Relaxed crystal structures

TmGaAl (P-62m), no spin, relaxed in r2SCAN:
{"group": "P-62m", "cell": {"a": 6.986, "c": 4.186}, "sites": [["Tm", "3f", 0.4037, 0, 0], ["Al", "3g", 0.7525, 0, 0.5], ["Ga", "1a", 0, 0, 0], ["Ga", "2d", "1/3", "2/3", 0.5]]}

PrMgGa (P-62m), relaxed in r2SCAN:
{"group": "P-62m", "cell": {"a": 7.504, "c": 4.558}, "sites": [["Pr", "3f", 0.4224, 0, 0], ["Mg", "3g", 0.7583, 0, 0.5], ["Ga", "1a", 0, 0, 0], ["Ga", "2d", "1/3", "2/3", 0.5]]}

DyNiGa (Pnma), relaxed in r2SCAN:
{"group": "Pnma", "cell": {"a": 6.834, "b": 4.275, "c": 7.219}, "sites": [["Dy", "4c", 0.0193, 0.25, 0.1963], ["Ni", "4c", 0.2938, 0.25, 0.9075], ["Ga", "4c", 0.1771, 0.25, 0.5798]]}

DyNiGe (Pnma), relaxed in r2SCAN:
{"group": "Pnma", "cell": {"a": 6.907, "b": 4.204, "c": 7.219}, "sites": [["Dy", "4c", 0.0084, 0.25, 0.2072], ["Ni", "4c", 0.3085, 0.25, 0.9189], ["Ge", "4c", 0.1975, 0.25, 0.589]]}
